Relaxed structures from a DFT study of these cases:
- trichloro(cyclopentadienyl)hafnium adsorbed on a full inhibitor layer of bis(dimethylamino)dimethylsilane (bound by SiMe2(NMe2)2 → SiC6H17N2* + ½ H2; 1.9 per nm²) on bare Ru(0001)
- the reaction HfCpCl3 → Hf(C5H5)Cl2* + Cl* (HfCpCl3 = trichloro(cyclopentadienyl)hafnium) at a full inhibitor layer of bis(dimethylamino)dimethylsilane (bound by SiMe2(NMe2)2 → SiC6H17N2* + ½ H2; 1.9 per nm²) on bare Ru(0001)
- the reaction HfCpCl3 → C5H4Cl3Hf* + H* (by C-H scission; HfCpCl3 = trichloro(cyclopentadienyl)hafnium) at a full inhibitor layer of bis(dimethylamino)dimethylsilane (bound by SiMe2(NMe2)2 → SiC6H17N2* + ½ H2; 1.9 per nm²) on bare Ru(0001)
- the reaction [C6H17N2Si]* + HfCpCl3 → Cl* + [C6H17N2Si]Hf(C5H5)Cl2* (HfCpCl3 = trichloro(cyclopentadienyl)hafnium) at a full inhibitor layer of bis(dimethylamino)dimethylsilane (bound by SiMe2(NMe2)2 → SiC6H17N2* + ½ H2; 1.9 per nm²) on bare Ru(0001)
- trichloro(cyclopentadienyl)hafnium adsorbed on a full inhibitor layer of bis(dimethylamino)dimethylsilane (bound by SiMe2(NMe2)2 → SiC6H17N2* + ½ H2; 1.9 per nm²), less one molecule per cell, on bare Ru(0001)
- the reaction HfCpCl3 → Hf(C5H5)Cl2* + Cl* (HfCpCl3 = trichloro(cyclopentadienyl)hafnium) at a full inhibitor layer of bis(dimethylamino)dimethylsilane (bound by SiMe2(NMe2)2 → SiC6H17N2* + ½ H2; 1.9 per nm²), less one molecule per cell, on bare Ru(0001)

They can include metastable forms and reference structures, such as a clean host or a free molecule. Learned potentials proposed many of the starting structures, and made any amorphous part.

A slab (C18H51N6Ru100Si3), relaxed in r2SCAN+rVV10 with the first 50 atoms held:
178
Lattice="13.485 0 0 -6.7425 11.6784 0 0 0 25" pbc="T T F"
Ru 0 1.557 6
Ru 2.697 1.557 6
Ru 5.394 1.557 6
Ru 8.091 1.557 6
Ru 10.788 1.557 6
Ru -1.349 3.893 6
Ru 1.348 3.893 6
Ru 4.045 3.893 6
Ru 6.742 3.893 6
Ru 9.439 3.893 6
Ru -2.697 6.229 6
Ru 0 6.229 6
Ru 2.697 6.229 6
Ru 5.394 6.229 6
Ru 8.091 6.229 6
Ru -4.046 8.564 6
Ru -1.349 8.564 6
Ru 1.348 8.564 6
Ru 4.045 8.564 6
Ru 6.742 8.564 6
Ru -5.394 10.9 6
Ru -2.697 10.9 6
Ru 0 10.9 6
Ru 2.697 10.9 6
Ru 5.394 10.9 6
Ru 1.348 0.779 8.126
Ru 4.045 0.779 8.126
Ru 6.742 0.779 8.126
Ru 9.439 0.779 8.126
Ru 12.136 0.779 8.126
Ru 0 3.114 8.126
Ru 2.697 3.114 8.126
Ru 5.394 3.114 8.126
Ru 8.091 3.114 8.126
Ru 10.788 3.114 8.126
Ru -1.349 5.45 8.126
Ru 1.348 5.45 8.126
Ru 4.045 5.45 8.126
Ru 6.742 5.45 8.126
Ru 9.439 5.45 8.126
Ru -2.697 7.786 8.126
Ru 0 7.786 8.126
Ru 2.697 7.786 8.126
Ru 5.394 7.786 8.126
Ru 8.091 7.786 8.126
Ru -4.046 10.121 8.126
Ru -1.349 10.121 8.126
Ru 1.348 10.121 8.126
Ru 4.045 10.121 8.126
Ru 6.742 10.121 8.126
Ru 8.086 1.552 10.248
Ru 9.446 3.888 10.245
Ru 2.717 6.222 10.232
Ru 5.398 6.22 10.242
Ru -1.358 8.575 10.249
Ru 1.357 8.562 10.244
Ru 6.751 8.571 10.248
Ru -5.401 10.904 10.248
Ru -2.702 10.906 10.232
Ru 2.697 10.902 10.248
Ru 5.391 1.549 10.262
Ru -0.002 1.563 10.272
Ru 2.693 1.558 10.254
Ru 10.795 1.563 10.254
Ru -1.351 3.884 10.253
Ru 1.346 3.887 10.271
Ru 4.046 3.895 10.251
Ru 6.74 3.894 10.254
Ru -2.693 6.231 10.255
Ru 0.002 6.219 10.253
Ru 8.089 6.228 10.251
Ru -4.04 8.565 10.255
Ru 4.045 8.572 10.262
Ru -0.015 10.903 10.257
Ru 5.397 10.899 10.252
Ru 1.382 0.785 12.285
Ru 4.049 0.792 12.307
Ru 6.744 0.817 12.306
Ru 9.405 0.762 12.271
Ru 2.715 3.075 12.297
Ru 5.39 3.101 12.305
Ru 8.061 3.126 12.293
Ru 10.725 3.114 12.334
Ru 6.756 5.445 12.285
Ru -1.374 5.47 12.289
Ru 1.388 5.463 12.298
Ru 9.418 5.474 12.293
Ru -2.733 7.759 12.303
Ru -0.032 7.8 12.295
Ru 2.732 7.773 12.317
Ru 5.438 7.804 12.312
Ru 8.108 7.772 12.292
Ru -4.051 10.119 12.307
Ru 1.33 10.132 12.322
Ru 4.044 10.111 12.281
Ru 6.756 10.096 12.282
Ru 12.141 0.742 12.357
Ru -0.003 3.132 12.389
Ru 4.043 5.465 12.372
Ru -1.315 10.095 12.38
C -0.119 9.357 14.014
C 2.924 6.198 14.052
H 1.88 5.741 14.18
H 2.719 7.344 14.176
H 0.074 8.222 14.165
H 0.907 9.807 14.243
H 5.506 8.022 14.419
H -4.185 10.424 14.388
C 10.344 3.013 14.458
H -1.52 5.022 14.496
N 12.104 0.619 14.602
H 5.495 4.418 14.579
H 4.231 10.519 14.62
H 0.722 0.35 14.741
H 9.999 0.317 14.743
H 9.478 2.39 14.716
N -0.21 3.341 14.675
H 4.003 0.735 14.82
H 0.178 5.422 14.828
H 6.513 10.545 14.775
H 10.131 4.006 14.868
H 1.42 2.057 15.134
H 1.827 3.751 15.06
C -0.618 4.715 15.052
H 6.22 6.543 15.13
C 4.19 11.527 15.06
C 6.543 11.589 15.124
Si 11.879 2.315 15.153
H -2.066 7.326 15.284
H -3.863 8.919 15.301
H 5.273 2.862 15.374
C 1.056 3.05 15.383
C 5.75 7.491 15.391
C -3.843 10.004 15.38
H 1.116 11.419 15.387
C 5.348 3.942 15.556
Si -1.102 9.577 15.628
N -2.559 10.51 15.748
C 4.206 0.27 15.809
Si 3.504 6.001 15.858
H 6.503 8.131 15.87
H 3.409 9.071 15.951
H 5.178 0.63 16.148
H -0.854 4.791 16.123
C -1.613 7.851 16.134
H -4.617 10.332 16.092
H 6.254 4.124 16.157
N 4.15 4.447 16.196
N 4.598 7.311 16.225
H 4.194 11.419 16.153
H 6.557 11.585 16.224
H -0.737 7.278 16.446
H 3.433 0.636 16.5
H 0.932 3.136 16.471
C 0.955 11.319 16.462
H 1.508 7.198 16.674
C 4.038 8.566 16.701
H 7.351 0.621 16.828
N 0.01 10.264 16.761
H 1.321 5.463 16.935
H 1.925 11.12 16.941
C 11.886 2.235 17.038
C 2.033 6.288 16.977
H -2.336 7.851 16.952
H 4.853 9.247 16.965
H 10.97 1.746 17.38
H 3.932 2.735 17.38
H -0.753 1.696 17.47
H -1.607 3.237 17.473
C 3.945 3.825 17.492
H 3.43 8.409 17.592
H 2.995 4.127 17.933
H 2.334 6.415 18.02
H 4.747 4.071 18.205
C -0.359 10.255 18.164
H -1.028 9.421 18.381
H -0.867 11.184 18.468
H 0.533 10.144 18.794

A slab (C17Cl3H39HfN4Ru100Si2), relaxed in r2SCAN+rVV10 with the first 50 atoms held:
166
Lattice="13.485 0 0 -6.7425 11.6784 0 0 0 25" pbc="T T F"
Ru 0 1.557 6
Ru 2.697 1.557 6
Ru 5.394 1.557 6
Ru 8.091 1.557 6
Ru 10.788 1.557 6
Ru -1.349 3.893 6
Ru 1.348 3.893 6
Ru 4.045 3.893 6
Ru 6.742 3.893 6
Ru 9.439 3.893 6
Ru -2.697 6.229 6
Ru 0 6.229 6
Ru 2.697 6.229 6
Ru 5.394 6.229 6
Ru 8.091 6.229 6
Ru -4.046 8.564 6
Ru -1.349 8.564 6
Ru 1.348 8.564 6
Ru 4.045 8.564 6
Ru 6.742 8.564 6
Ru -5.394 10.9 6
Ru -2.697 10.9 6
Ru 0 10.9 6
Ru 2.697 10.9 6
Ru 5.394 10.9 6
Ru 1.348 0.779 8.126
Ru 4.045 0.779 8.126
Ru 6.742 0.779 8.126
Ru 9.439 0.779 8.126
Ru 12.136 0.779 8.126
Ru 0 3.114 8.126
Ru 2.697 3.114 8.126
Ru 5.394 3.114 8.126
Ru 8.091 3.114 8.126
Ru 10.788 3.114 8.126
Ru -1.349 5.45 8.126
Ru 1.348 5.45 8.126
Ru 4.045 5.45 8.126
Ru 6.742 5.45 8.126
Ru 9.439 5.45 8.126
Ru -2.697 7.786 8.126
Ru 0 7.786 8.126
Ru 2.697 7.786 8.126
Ru 5.394 7.786 8.126
Ru 8.091 7.786 8.126
Ru -4.046 10.121 8.126
Ru -1.349 10.121 8.126
Ru 1.348 10.121 8.126
Ru 4.045 10.121 8.126
Ru 6.742 10.121 8.126
Ru 2.692 1.562 10.244
Ru 8.09 1.556 10.236
Ru -2.695 6.229 10.24
Ru -0.007 6.22 10.249
Ru 5.399 6.217 10.25
Ru 8.089 6.228 10.249
Ru 6.747 8.563 10.248
Ru -5.4 10.905 10.249
Ru -2.703 10.902 10.213
Ru -0.004 10.891 10.232
Ru 2.699 10.896 10.244
Ru 5.393 10.899 10.245
Ru -0.01 1.561 10.27
Ru 5.396 1.562 10.256
Ru 10.802 1.56 10.258
Ru -1.341 3.88 10.285
Ru 1.347 3.886 10.264
Ru 4.062 3.892 10.268
Ru 6.731 3.905 10.273
Ru 9.448 3.891 10.261
Ru 2.703 6.226 10.25
Ru -4.041 8.576 10.255
Ru -1.347 8.57 10.259
Ru 1.345 8.576 10.263
Ru 4.043 8.563 10.263
Ru 1.384 0.745 12.28
Ru 6.724 0.75 12.269
Ru 4.037 0.758 12.282
Ru 9.422 0.784 12.256
Ru 2.716 3.079 12.274
Ru 8.1 3.111 12.272
Ru 1.345 5.428 12.266
Ru 4.012 5.448 12.344
Ru 9.421 5.449 12.272
Ru -1.372 5.466 12.302
Ru 0.076 7.755 12.332
Ru 2.718 7.807 12.288
Ru 5.396 7.812 12.282
Ru 8.111 7.829 12.269
Ru -4.054 10.133 12.304
Ru 4.047 10.086 12.268
Ru 6.762 10.1 12.283
Ru -1.402 10.176 12.307
Ru 1.339 10.155 12.347
Ru 12.134 0.713 12.378
Ru 0.034 3.087 12.394
Ru 5.411 3.087 12.387
Ru 10.762 3.108 12.366
Ru 6.762 5.509 12.386
Ru -2.729 7.78 12.352
H 7.819 3.248 14.406
Cl -2.283 6.623 14.446
H 5.211 7.45 14.449
H 9.814 0.601 14.528
C 10.631 3.129 14.527
C 3.766 5.309 14.484
N 11.943 0.487 14.647
H 1.409 1.258 14.613
H 6.918 7.964 14.647
H 3.745 10.63 14.585
N 0.087 2.928 14.694
N 5.726 3.081 14.661
N 6.647 5.87 14.679
Cl 0.811 7.419 14.683
Hf -1.15 9.054 14.665
H 7.225 1.603 14.773
H 2.146 2.827 14.841
H 2.998 4.578 14.756
Cl 0.943 10.55 14.778
H 4.976 1.138 14.862
H 9.703 2.684 14.897
H 10.654 4.155 14.904
H 1.014 4.805 14.898
H 3.436 6.26 14.915
H 5.913 10.21 14.876
C 7.093 2.665 14.994
H 8.588 6.576 15.013
C 6.162 7.239 14.969
H -6.317 11.426 15.045
C 3.856 11.654 14.972
C 1.29 2.216 15.127
H -0.727 4.842 15.127
Si 12.028 2.189 15.205
H 3.801 2.407 15.214
Si 5.342 4.752 15.191
H 8.451 4.836 15.176
C 4.837 2.115 15.334
C 0.17 4.265 15.324
C 6.133 11.205 15.28
H -3.297 11.298 15.308
C 7.946 5.774 15.38
H -4.139 8.793 15.611
C -2.794 10.54 15.889
H 5.979 7.385 16.045
H 7.326 2.831 16.058
C -3.243 9.206 16.051
H 3.685 11.613 16.058
H 1.314 2.061 16.216
H 5.07 2.044 16.405
H 0.325 4.179 16.408
H 5.991 11.183 16.369
H 7.818 5.893 16.464
C -1.568 10.665 16.581
H -0.947 11.544 16.629
C -2.305 8.522 16.862
C 12.053 2.134 17.089
C 5.359 4.719 17.075
H -2.358 7.485 17.155
C -1.261 9.417 17.175
H 4.472 4.195 17.441
H 11.197 1.564 17.461
H -0.534 1.691 17.524
H -1.532 3.145 17.491
H 6.234 4.237 17.517
H 5.308 5.735 17.476
H -0.374 9.19 17.747

A slab (C17Cl3H39HfN4Ru100Si2), relaxed in r2SCAN+rVV10 with the first 50 atoms held:
166
Lattice="13.485 0 0 -6.7425 11.6784 0 0 0 25" pbc="T T F"
Ru 0 1.557 6
Ru 2.697 1.557 6
Ru 5.394 1.557 6
Ru 8.091 1.557 6
Ru 10.788 1.557 6
Ru -1.349 3.893 6
Ru 1.348 3.893 6
Ru 4.045 3.893 6
Ru 6.742 3.893 6
Ru 9.439 3.893 6
Ru -2.697 6.229 6
Ru 0 6.229 6
Ru 2.697 6.229 6
Ru 5.394 6.229 6
Ru 8.091 6.229 6
Ru -4.046 8.564 6
Ru -1.349 8.564 6
Ru 1.348 8.564 6
Ru 4.045 8.564 6
Ru 6.742 8.564 6
Ru -5.394 10.9 6
Ru -2.697 10.9 6
Ru 0 10.9 6
Ru 2.697 10.9 6
Ru 5.394 10.9 6
Ru 1.348 0.779 8.126
Ru 4.045 0.779 8.126
Ru 6.742 0.779 8.126
Ru 9.439 0.779 8.126
Ru 12.136 0.779 8.126
Ru 0 3.114 8.126
Ru 2.697 3.114 8.126
Ru 5.394 3.114 8.126
Ru 8.091 3.114 8.126
Ru 10.788 3.114 8.126
Ru -1.349 5.45 8.126
Ru 1.348 5.45 8.126
Ru 4.045 5.45 8.126
Ru 6.742 5.45 8.126
Ru 9.439 5.45 8.126
Ru -2.697 7.786 8.126
Ru 0 7.786 8.126
Ru 2.697 7.786 8.126
Ru 5.394 7.786 8.126
Ru 8.091 7.786 8.126
Ru -4.046 10.121 8.126
Ru -1.349 10.121 8.126
Ru 1.348 10.121 8.126
Ru 4.045 10.121 8.126
Ru 6.742 10.121 8.126
Ru 2.691 1.563 10.245
Ru 8.09 1.557 10.235
Ru -2.695 6.229 10.24
Ru -0.007 6.219 10.249
Ru 5.4 6.218 10.249
Ru 8.089 6.229 10.249
Ru 6.747 8.562 10.249
Ru -5.4 10.905 10.249
Ru -2.702 10.901 10.214
Ru -0.004 10.891 10.233
Ru 2.7 10.896 10.243
Ru 5.393 10.898 10.246
Ru -0.01 1.561 10.271
Ru 5.397 1.561 10.253
Ru 10.803 1.56 10.257
Ru -1.34 3.879 10.286
Ru 1.348 3.886 10.265
Ru 4.063 3.891 10.266
Ru 6.732 3.904 10.271
Ru 9.448 3.89 10.26
Ru 2.702 6.226 10.251
Ru -4.042 8.577 10.255
Ru -1.347 8.571 10.259
Ru 1.345 8.576 10.262
Ru 4.043 8.563 10.263
Ru 1.387 0.746 12.281
Ru 4.035 0.757 12.281
Ru 6.727 0.751 12.268
Ru 9.42 0.784 12.255
Ru 2.716 3.078 12.275
Ru 8.102 3.11 12.271
Ru 1.345 5.427 12.268
Ru 4.013 5.448 12.342
Ru 9.42 5.448 12.272
Ru -1.372 5.465 12.303
Ru 0.076 7.755 12.332
Ru 2.719 7.807 12.29
Ru 5.395 7.812 12.281
Ru 8.11 7.828 12.271
Ru -4.055 10.133 12.306
Ru 4.047 10.084 12.27
Ru 6.762 10.097 12.283
Ru -1.401 10.176 12.308
Ru 1.34 10.155 12.35
Ru 12.133 0.711 12.377
Ru 0.038 3.086 12.399
Ru 5.417 3.082 12.384
Ru 10.76 3.106 12.364
Ru 6.762 5.508 12.386
Ru -2.73 7.78 12.352
H 7.816 3.211 14.438
Cl -2.283 6.627 14.447
C 10.624 3.123 14.522
C 3.765 5.296 14.477
H 5.217 7.441 14.483
N 11.953 0.485 14.648
H 9.821 0.577 14.552
H 1.445 1.292 14.631
H 3.768 10.614 14.588
N 0.079 2.928 14.713
N 5.718 3.065 14.658
H 2.994 4.564 14.737
N 6.647 5.851 14.685
Cl 0.812 7.409 14.675
H 6.926 7.944 14.663
Hf -1.146 9.053 14.665
H 4.986 1.115 14.844
H 7.203 1.574 14.787
Cl 0.951 10.536 14.786
H 9.697 2.673 14.888
H 10.643 4.148 14.902
H 1 4.806 14.919
H 3.433 6.245 14.911
H 5.935 10.212 14.881
C 7.076 2.636 15.013
H 2.127 2.87 14.968
H 8.585 6.558 15.032
C 6.171 7.221 14.992
H -6.296 11.435 14.995
C 3.874 11.636 14.983
H 3.778 2.369 15.112
H -0.745 4.845 15.112
H 8.46 4.814 15.132
C 1.277 2.224 15.178
Si 12.019 2.186 15.209
Si 5.337 4.736 15.191
C 4.809 2.096 15.298
C 0.148 4.27 15.332
C 6.163 11.214 15.266
H -3.307 11.289 15.296
C 7.95 5.74 15.374
H -4.136 8.781 15.607
C -2.8 10.535 15.879
C -3.243 9.201 16.047
H 7.292 2.793 16.082
H 6.007 7.358 16.072
H 3.719 11.585 16.07
H 1.25 2.025 16.26
H 4.986 2.036 16.38
H 0.282 4.196 16.42
H 6.053 11.204 16.359
H 7.83 5.819 16.464
C -1.574 10.669 16.569
H -0.957 11.551 16.614
C -2.303 8.525 16.862
C 12.01 2.135 17.094
C 5.339 4.7 17.076
H -2.354 7.489 17.163
C -1.264 9.426 17.173
H 11.13 1.592 17.447
H 4.454 4.166 17.432
H -1.557 3.151 17.488
H 6.215 4.228 17.526
H 5.271 5.715 17.476
H -0.598 1.671 17.552
H -0.379 9.205 17.751

A slab (C17Cl3H39HfN4Ru100Si2), relaxed in r2SCAN+rVV10 with the first 50 atoms held:
166
Lattice="13.485 0 0 -6.7425 11.6784 0 0 0 25" pbc="T T F"
Ru 0 1.557 6
Ru 2.697 1.557 6
Ru 5.394 1.557 6
Ru 8.091 1.557 6
Ru 10.788 1.557 6
Ru -1.349 3.893 6
Ru 1.348 3.893 6
Ru 4.045 3.893 6
Ru 6.742 3.893 6
Ru 9.439 3.893 6
Ru -2.697 6.229 6
Ru 0 6.229 6
Ru 2.697 6.229 6
Ru 5.394 6.229 6
Ru 8.091 6.229 6
Ru -4.046 8.564 6
Ru -1.349 8.564 6
Ru 1.348 8.564 6
Ru 4.045 8.564 6
Ru 6.742 8.564 6
Ru -5.394 10.9 6
Ru -2.697 10.9 6
Ru 0 10.9 6
Ru 2.697 10.9 6
Ru 5.394 10.9 6
Ru 1.348 0.779 8.126
Ru 4.045 0.779 8.126
Ru 6.742 0.779 8.126
Ru 9.439 0.779 8.126
Ru 12.136 0.779 8.126
Ru 0 3.114 8.126
Ru 2.697 3.114 8.126
Ru 5.394 3.114 8.126
Ru 8.091 3.114 8.126
Ru 10.788 3.114 8.126
Ru -1.349 5.45 8.126
Ru 1.348 5.45 8.126
Ru 4.045 5.45 8.126
Ru 6.742 5.45 8.126
Ru 9.439 5.45 8.126
Ru -2.697 7.786 8.126
Ru 0 7.786 8.126
Ru 2.697 7.786 8.126
Ru 5.394 7.786 8.126
Ru 8.091 7.786 8.126
Ru -4.046 10.121 8.126
Ru -1.349 10.121 8.126
Ru 1.348 10.121 8.126
Ru 4.045 10.121 8.126
Ru 6.742 10.121 8.126
Ru 2.69 1.558 10.245
Ru 5.39 1.558 10.245
Ru 8.086 1.563 10.241
Ru 10.8 1.56 10.247
Ru 9.441 3.888 10.249
Ru -2.695 6.221 10.22
Ru 5.401 6.217 10.245
Ru 1.342 8.56 10.23
Ru 4.049 8.558 10.25
Ru 6.748 8.569 10.243
Ru -5.396 10.906 10.24
Ru 0.005 10.898 10.246
Ru 2.691 10.9 10.236
Ru -0.01 1.56 10.274
Ru -1.342 3.879 10.258
Ru 1.342 3.888 10.256
Ru 4.059 3.893 10.257
Ru 6.73 3.903 10.274
Ru -0.014 6.235 10.267
Ru 2.706 6.219 10.255
Ru 8.089 6.229 10.263
Ru -4.038 8.573 10.256
Ru -1.351 8.566 10.275
Ru -2.703 10.889 10.276
Ru 5.396 10.904 10.252
Ru 1.368 0.785 12.274
Ru 4.008 0.804 12.271
Ru 6.782 0.78 12.265
Ru 9.403 0.774 12.256
Ru 2.688 3.093 12.27
Ru 8.102 3.124 12.27
Ru 10.743 3.126 12.335
Ru 1.336 5.443 12.268
Ru -1.364 5.476 12.286
Ru 4.011 5.453 12.337
Ru 9.442 5.469 12.281
Ru 2.688 7.791 12.289
Ru 5.398 7.819 12.271
Ru 8.117 7.794 12.278
Ru 1.367 10.123 12.302
Ru 4.066 10.101 12.255
Ru 6.728 10.105 12.274
Ru 12.109 0.735 12.376
Ru 0.018 3.108 12.397
Ru 5.4 3.086 12.38
Ru 6.758 5.497 12.387
Ru -2.715 7.726 12.359
Ru 0.011 7.773 12.36
Ru -4.076 10.14 12.386
Ru -1.337 10.174 12.359
Cl 1.483 8.509 14.305
C 10.447 3.144 14.464
C 3.736 5.447 14.473
H 5.384 7.524 14.514
H 9.732 0.462 14.62
N 11.875 0.569 14.642
H 7.625 2.924 14.6
H 3.833 10.579 14.647
N -0.098 3.113 14.713
N 5.524 3.063 14.658
H -1.094 4.988 14.689
N 6.646 5.795 14.675
H 7.131 7.852 14.695
Hf -2.374 8.771 14.71
Cl -0.926 10.739 14.741
H 4.468 1.237 14.805
H 1.505 1.725 14.843
H 9.536 2.63 14.783
H 10.38 4.167 14.841
H 2.875 4.84 14.767
H 0.66 5.074 14.84
H 6.128 10.406 14.796
H 6.798 1.402 14.889
H 3.48 2.684 14.945
H 8.676 6.215 14.929
H 3.537 6.454 14.852
Cl -4.359 10.167 14.904
H 0.429 0.133 14.984
C 6.312 7.197 15.011
C 3.857 11.609 15.032
C 6.785 2.467 15.124
C 4.43 2.246 15.222
Si 11.868 2.279 15.178
C -0.226 4.514 15.158
H 8.273 4.522 15.177
Si 5.265 4.766 15.177
C 6.195 11.414 15.228
C 1.097 2.576 15.39
H 1.851 3.359 15.404
C 7.93 5.533 15.35
H -2.747 5.841 15.766
H -0.232 6.846 15.89
H 6.17 7.324 16.095
H 3.759 11.56 16.126
H 6.919 2.589 16.209
H -0.315 4.585 16.25
C -2.452 6.78 16.203
H 4.51 2.172 16.316
C -1.129 7.294 16.282
H 6.086 11.334 16.319
H 0.893 2.296 16.432
H 7.849 5.706 16.432
C -3.313 7.722 16.81
H -4.387 7.648 16.887
C -1.183 8.534 16.955
C 11.802 2.238 17.064
C 5.274 4.745 17.063
H -0.34 9.18 17.141
C -2.529 8.807 17.269
H 10.822 1.86 17.369
H 4.373 4.249 17.431
H 5.242 5.767 17.449
H -1.605 3.248 17.473
H 6.135 4.25 17.518
H -0.929 1.621 17.556
H -2.905 9.702 17.741
